Relaxed structures from a DFT study of interstitial H in amorphous Ga-Zn oxide (Ga:Zn = 2:1)

They can include metastable forms and reference structures, such as a clean host or a free molecule. Learned potentials proposed many of the starting structures, and made any amorphous part.

A periodic cell (Ga48HO96Zn24, charge -1), relaxed in HSE06:
169
Lattice="12.835 0 0 0 12.835 0 0 0 12.835" pbc="T T T"
Ga 9.149 8.023 0.047
Ga 5.013 2.199 0.064
Ga 10.913 3.052 0.11
O 1.268 12.772 0.068
O 1.384 9.956 0.229
O 3.744 8.274 0.414
O 6.768 2.496 0.511
O 9.3 3.883 0.473
O 11.638 12.188 0.526
O 3.014 5.477 0.674
O 9.366 9.822 0.652
Ga 1.94 1.463 0.769
O 10.814 7.227 0.806
O 8.86 0.109 0.917
O 5.661 5.989 0.89
Ga 3.219 9.965 0.863
O 0.66 6.988 0.985
Ga 0.27 11.194 1.127
O 3.674 1.75 1.228
Ga 4.085 6.852 1.508
O 8.508 7.058 1.541
O 6.065 0.033 1.647
Ga 7.504 1.127 1.619
O 12.028 9.765 1.849
O 11.107 2.446 1.904
Zn 1.598 5.531 1.944
Zn 10.602 0.375 1.989
Ga 6.869 6.648 2.091
Ga 0.061 8.191 2.218
Ga 10.254 9.998 2.281
O 1.066 1.691 2.448
Zn 9.501 3.622 2.53
Ga 10.122 6.916 2.567
O 5.537 7.856 2.595
O 3.582 10.574 2.578
O 0.043 4.717 2.652
O 0.998 11.623 2.804
O 8.166 2.254 2.888
Ga 12.592 2.947 2.89
O 5.025 3.853 2.897
O 9.947 11.614 3.011
Zn 4.954 12.041 2.997
Zn 3.766 2.349 3.071
O 3.161 6.341 3.105
O 1.519 8.646 3.264
Zn 6.799 3.529 3.435
O 11.831 7.272 3.397
O 9.596 8.651 3.368
O 10.193 5.238 3.451
O 7.278 5.486 3.475
Ga 0.549 0.333 3.686
Ga 2.082 10.343 3.666
O 11.584 0.623 3.919
O 4.438 0.803 3.962
Ga 4.092 4.965 3.982
Ga 5.661 9.02 3.983
O 6.111 10.798 4.042
O 2.764 3.669 4.173
Ga 12.102 5.654 4.235
Zn 2.031 7.284 4.533
O 12.625 3.086 4.752
Ga 10.172 12.023 4.78
O 7.087 8.081 4.875
Ga 8.733 8.957 4.962
O 0.948 5.693 5.085
Ga 6.797 6.222 5.08
O 6.666 2.769 5.241
O 4.35 8.991 5.239
O 1.338 0.513 5.301
O 9.666 3.068 5.296
Ga 1.36 3.875 5.293
O 5.011 5.874 5.32
O 8.646 10.775 5.308
Ga 5.426 1.39 5.369
Zn 9.641 4.935 5.444
O 2.133 10.552 5.435
Zn 11.224 1.917 5.574
Ga 6.941 11.35 5.618
O 11.487 11.257 5.758
O 9.467 0.558 5.864
Ga 8.249 2.038 5.878
O 6.779 0.301 6.027
O 11.269 5.812 5.98
Ga 2.853 0.678 6.316
O 7.982 5.555 6.302
Ga 3.898 10.482 6.26
O 4.197 12.284 6.326
O 4.058 2.099 6.415
O 2.493 7.307 6.415
Zn 4.407 7.457 6.431
O 9.552 8.434 6.468
O 12.589 8.537 6.642
Zn 0.109 12.331 6.562
Zn 11.035 9.697 6.765
Zn 1.442 9.305 6.924
O 1.873 3.945 7.05
O 5.979 10.588 7.067
O 11.869 1.009 7.281
Ga 1.976 5.787 7.344
Ga 12.002 6.933 7.25
Zn 9.971 0.095 7.694
O 8.036 2.844 7.698
Zn 9.046 7.227 7.795
O 3.039 10.068 7.849
Zn 5.624 12.435 7.831
O 1.961 0.518 7.945
Ga 7.482 4.634 7.872
Zn 4.706 2.993 8.002
O 5.529 7.482 7.972
O 0.494 11.052 8.037
O 5.694 4.6 8.313
O 0.504 6.255 8.361
Zn 1.858 2.538 8.508
Zn 6.012 9.267 8.502
O 10.418 11.013 8.511
O 10.838 7.493 8.58
O 8.054 12.628 8.61
O 5.85 1.39 8.742
Ga 2.276 11.604 8.674
O 3.033 5.99 8.85
O 8.244 5.95 8.905
Ga 7.692 1.595 9.048
Ga 4.849 6.111 8.996
Ga 11.931 1.462 9.079
O 10.128 1.404 9.262
O 4.125 12.215 9.318
Ga 12.074 11.076 9.376
O 3.486 2.547 9.501
O 0.229 2.801 9.532
Ga 8.797 11.185 9.505
O 7.718 9.717 9.559
Ga 4.445 1.086 9.981
Ga 1.405 6.481 10.03
O 12.341 12.727 10.195
Ga 11.311 7.936 10.259
O 5.152 9.346 10.405
O 1.983 10.963 10.408
O 12.258 9.598 10.503
Zn 8.21 6.527 10.718
O 2.154 8.064 10.666
Zn 3.938 10.883 10.726
O 7.946 2.09 10.788
O 4.941 6.386 10.815
O 1.639 4.878 10.919
O 12.59 6.896 11.031
Zn 9.583 0.958 11.051
O 9.478 11.827 11.103
O 9.795 7.623 11.18
Ga 6.826 9.438 11.206
Ga 1.192 9.525 11.212
Ga 0.388 3.48 11.279
Zn 3.993 7.997 11.325
O 7.388 4.906 11.496
O 5.012 0.848 11.677
Ga 12.521 0.26 12
O 12.163 2.039 11.956
O 4.651 3.779 11.973
Ga 5.726 5.31 12.049
O 7.417 7.92 11.991
Ga 2.906 4.331 12.133
Ga 7.974 3.312 12.165
O 7.056 10.962 12.192
H 9.9 1.722 12.429
O 11.999 4.501 12.372
O 1.78 2.895 12.464
O 4.09 11.055 12.595
Ga 12.158 6.319 12.743
Ga 8.753 11.412 12.749
Zn 5.619 12.129 12.779

A periodic cell (Ga48HO96Zn24, charge -1), relaxed in r2SCAN:
169
Lattice="12.835 0 0 0 12.835 0 0 0 12.835" pbc="T T T"
H 11.818 0.145 0.091
Ga 9.135 8.05 0.084
O 1.215 12.7 0.058
O 1.376 9.954 0.262
O 6.635 2.468 0.421
Ga 10.792 3.275 0.352
O 3.749 8.276 0.39
O 9.1 3.753 0.454
O 2.891 5.51 0.6
O 9.321 9.895 0.639
O 8.945 0.33 0.719
Ga 1.801 1.427 0.798
O 5.615 5.948 0.846
O 11.58 12.324 0.768
O 10.821 7.339 0.889
Ga 3.238 9.972 0.858
O 0.656 7.103 1.037
Ga 0.27 11.271 1.103
O 3.55 1.757 1.187
Ga 7.476 1.158 1.515
Ga 4.064 6.837 1.477
O 6.142 12.763 1.54
O 8.497 7.039 1.555
O 11.987 9.876 1.87
Zn 1.553 5.597 1.959
Zn 10.489 0.489 2.133
O 11.013 2.566 2.081
Ga 6.849 6.576 2.063
Ga 0.011 8.294 2.275
Ga 10.191 10.082 2.284
O 0.973 1.704 2.451
Ga 10.095 6.957 2.634
O 5.541 7.824 2.57
O 3.638 10.595 2.56
O 0.017 4.79 2.688
O 1.047 11.673 2.777
O 8.062 2.174 2.906
Ga 12.596 3.019 2.945
O 4.961 3.872 2.856
Zn 3.728 2.344 3.046
O 9.784 11.682 3.036
Zn 5.057 12.047 2.968
Zn 9.499 3.46 3.126
O 3.136 6.341 3.074
O 1.523 8.718 3.264
Zn 6.713 3.481 3.43
O 9.561 8.709 3.369
O 7.25 5.433 3.469
O 11.817 7.335 3.466
O 10.189 5.301 3.561
Ga 0.526 0.333 3.708
Ga 2.132 10.406 3.661
O 11.555 0.613 3.935
O 4.568 0.849 3.864
Ga 5.71 9.017 3.942
Ga 4.054 4.961 3.99
O 6.184 10.797 4.041
O 2.723 3.658 4.188
Ga 12.092 5.708 4.302
Zn 2.032 7.324 4.483
O 12.585 3.139 4.803
Ga 10.19 12.012 4.813
O 7.096 8.056 4.88
Ga 8.735 8.956 5.002
O 0.976 5.734 5.119
Ga 6.785 6.184 5.079
O 1.406 0.578 5.249
O 9.604 3.073 5.156
O 4.37 9.017 5.175
O 6.631 2.848 5.292
O 4.977 5.896 5.307
Ga 5.412 1.411 5.38
Ga 1.349 3.879 5.352
O 2.15 10.6 5.445
O 8.692 10.769 5.411
Zn 11.227 1.891 5.587
Zn 9.633 4.952 5.56
Ga 6.98 11.391 5.64
O 11.557 11.232 5.723
O 6.875 0.37 5.913
O 9.542 0.597 5.88
Ga 8.194 1.991 5.9
O 11.292 5.737 6.07
Ga 3.959 10.503 6.224
O 7.959 5.544 6.333
O 4.262 12.315 6.282
Ga 2.852 0.685 6.385
O 4.041 2.104 6.437
O 2.514 7.424 6.363
Zn 4.44 7.515 6.403
O 9.583 8.377 6.478
O 12.563 8.476 6.505
Zn 0.256 12.234 6.566
Zn 1.442 9.226 6.82
Zn 11.065 9.701 6.774
O 1.829 4.085 7.1
O 6.004 10.626 7.084
O 12.012 0.96 7.162
Ga 1.933 5.935 7.261
Ga 11.946 6.964 7.277
Zn 10.055 0.074 7.685
O 8.139 2.821 7.723
O 1.873 0.177 7.85
Zn 8.995 7.256 7.85
O 3.145 9.897 7.791
Ga 7.486 4.588 7.903
O 5.549 7.458 7.947
Zn 5.571 12.451 7.934
O 0.52 10.756 8.03
Zn 4.821 2.803 8.116
O 5.695 4.538 8.32
O 0.501 6.35 8.374
Zn 6.086 9.244 8.454
O 10.504 10.951 8.494
O 10.81 7.534 8.622
Ga 2.317 11.362 8.566
O 8.172 12.585 8.567
O 5.945 1.327 8.715
O 3.008 5.946 8.811
Zn 1.886 3.446 8.946
O 8.232 5.943 8.937
Ga 4.846 6.064 8.948
Ga 12.17 1.327 8.958
Ga 7.731 1.511 9.08
O 10.368 1.29 9.193
O 4.069 12.119 9.274
Ga 12.134 11.015 9.392
O 3.448 2.549 9.451
O 7.821 9.683 9.527
Ga 8.897 11.184 9.511
O 0.186 2.787 9.627
Ga 1.402 6.46 10.04
O 12.655 12.669 10.107
Ga 3.608 0.906 10.223
Ga 11.285 7.913 10.311
O 5.229 9.291 10.364
O 1.948 10.899 10.456
O 12.237 9.566 10.594
O 2.188 8.034 10.673
Zn 4.055 10.799 10.661
O 8.262 1.963 10.804
O 1.536 4.734 10.771
O 4.925 6.362 10.772
Zn 8.144 6.478 10.769
Ga 1.522 12.757 11.024
Zn 10.029 0.998 11.051
O 12.618 6.912 11.087
O 9.659 11.839 11.085
Ga 6.909 9.451 11.166
O 9.803 7.495 11.257
Zn 4.047 7.978 11.316
Ga 1.149 9.4 11.304
Ga 0.034 3.337 11.376
O 7.249 4.808 11.394
O 4.922 0.832 11.559
O 11.471 2.069 11.969
O 4.443 3.745 11.961
Ga 5.598 5.212 12.013
O 7.417 7.932 12.011
Ga 7.881 3.226 12.063
O 7.111 11.05 12.051
Ga 2.687 4.27 12.15
O 1.468 2.877 12.535
O 11.974 4.583 12.539
O 4.07 11.048 12.527
Zn 5.612 12.158 12.64
Ga 8.795 11.521 12.68
Ga 4.885 2.143 12.81
Ga 12.152 6.417 12.819

A periodic cell (Ga48HO96Zn24, charge -1), relaxed in HSE06:
169
Lattice="12.835 0 0 0 12.835 0 0 0 12.835" pbc="T T T"
H 11.83 0.146 0.097
Ga 9.134 8.053 0.082
O 1.212 12.707 0.059
Ga 10.799 3.276 0.347
O 1.374 9.962 0.251
O 6.637 2.457 0.398
O 9.11 3.75 0.426
O 3.744 8.275 0.398
O 2.887 5.511 0.604
O 9.325 9.894 0.64
O 8.935 0.314 0.74
Ga 1.801 1.431 0.795
O 5.613 5.957 0.847
O 11.59 12.327 0.767
O 10.806 7.322 0.884
Ga 3.235 9.972 0.852
O 0.637 7.098 1.039
Ga 0.269 11.267 1.102
O 3.544 1.773 1.183
Ga 7.472 1.162 1.51
Ga 4.061 6.836 1.477
O 6.129 12.781 1.542
O 8.489 7.055 1.557
O 11.983 9.868 1.857
Zn 1.548 5.607 1.962
Zn 10.492 0.476 2.135
O 11.021 2.575 2.075
Ga 6.845 6.585 2.062
Ga 0.005 8.293 2.273
Ga 10.192 10.073 2.283
O 0.974 1.703 2.448
O 3.617 10.603 2.55
Ga 10.086 6.957 2.628
O 5.543 7.829 2.571
O 0.02 4.781 2.698
O 1.029 11.666 2.778
O 8.056 2.193 2.884
O 4.959 3.873 2.865
Zn 3.729 2.349 3.048
Ga 12.598 3.014 2.952
O 9.803 11.669 3.044
Zn 5.055 12.05 2.972
Zn 9.514 3.45 3.128
O 3.142 6.341 3.074
O 1.51 8.716 3.264
Zn 6.713 3.489 3.433
O 9.563 8.707 3.37
O 7.248 5.442 3.462
O 11.807 7.336 3.454
O 10.188 5.308 3.562
Ga 0.524 0.334 3.702
Ga 2.121 10.403 3.65
O 11.559 0.619 3.928
O 4.56 0.851 3.873
Ga 5.718 9.012 3.947
Ga 4.057 4.965 3.991
O 6.177 10.792 4.043
O 2.731 3.669 4.206
Ga 12.083 5.718 4.293
Zn 2.031 7.322 4.483
O 12.607 3.122 4.805
Ga 10.174 12.004 4.82
O 7.105 8.052 4.874
Ga 8.737 8.956 5
O 0.959 5.745 5.103
Ga 6.795 6.184 5.072
O 1.411 0.538 5.239
O 9.608 3.065 5.156
O 4.391 9.013 5.186
O 6.639 2.832 5.285
Ga 1.345 3.908 5.348
O 4.991 5.895 5.299
Ga 5.416 1.408 5.379
O 2.16 10.573 5.432
O 8.676 10.766 5.398
Zn 11.234 1.883 5.583
Zn 9.641 4.943 5.561
Ga 6.967 11.386 5.642
O 11.54 11.238 5.731
O 6.869 0.362 5.91
O 9.538 0.594 5.878
Ga 8.196 1.988 5.902
O 11.295 5.742 6.068
Ga 3.952 10.493 6.221
O 7.96 5.537 6.327
O 4.256 12.299 6.274
Ga 2.855 0.673 6.372
O 4.048 2.083 6.441
O 2.52 7.41 6.362
Zn 4.449 7.504 6.401
O 9.577 8.387 6.48
O 12.565 8.472 6.525
Zn 0.249 12.24 6.568
Zn 1.444 9.23 6.822
Zn 11.069 9.697 6.774
O 1.829 4.105 7.095
O 6.006 10.629 7.09
O 12.012 0.963 7.169
Ga 1.952 5.942 7.286
Ga 11.959 6.953 7.281
Zn 10.061 0.082 7.689
O 8.133 2.82 7.718
O 1.881 0.183 7.841
Zn 9.014 7.246 7.848
O 3.139 9.909 7.791
Ga 7.487 4.589 7.899
Zn 5.549 12.454 7.926
O 5.542 7.46 7.958
O 0.52 10.768 8.028
Zn 4.825 2.798 8.122
O 5.7 4.541 8.32
O 0.513 6.354 8.382
Zn 6.083 9.248 8.463
O 10.508 10.955 8.511
O 10.822 7.516 8.623
Ga 2.315 11.374 8.561
O 8.194 12.597 8.574
O 5.95 1.322 8.712
O 3.017 5.949 8.826
Zn 1.885 3.443 8.938
O 8.239 5.933 8.932
Ga 12.176 1.333 8.96
Ga 4.854 6.062 8.957
Ga 7.729 1.511 9.075
O 10.381 1.306 9.19
O 4.06 12.125 9.275
O 3.446 2.546 9.45
Ga 12.141 11.017 9.39
O 7.815 9.707 9.539
Ga 8.901 11.193 9.517
O 0.189 2.79 9.629
Ga 1.4 6.46 10.053
O 12.658 12.669 10.101
Ga 3.601 0.907 10.224
Ga 11.288 7.911 10.309
O 5.23 9.294 10.375
O 1.94 10.9 10.448
O 12.243 9.561 10.581
O 2.182 8.031 10.684
Zn 4.047 10.799 10.653
O 8.264 1.975 10.79
O 1.538 4.738 10.78
O 4.929 6.358 10.777
Zn 8.16 6.464 10.77
Zn 10.027 1.007 11.039
Ga 1.514 12.752 11.028
O 12.614 6.913 11.09
O 9.643 11.85 11.094
Ga 6.908 9.458 11.171
O 9.81 7.498 11.259
Zn 4.047 7.972 11.322
Ga 1.149 9.403 11.298
Ga 0.036 3.338 11.376
O 7.244 4.81 11.405
O 4.904 0.831 11.566
O 11.475 2.075 11.966
O 4.439 3.751 11.973
Ga 5.595 5.212 12.02
O 7.431 7.94 11.998
Ga 7.882 3.227 12.054
O 7.107 11.043 12.072
Ga 2.684 4.272 12.158
O 1.468 2.878 12.532
O 11.976 4.583 12.535
O 4.069 11.037 12.52
Zn 5.603 12.156 12.648
Ga 8.789 11.518 12.687
Ga 4.882 2.145 12.807
Ga 12.141 6.415 12.815
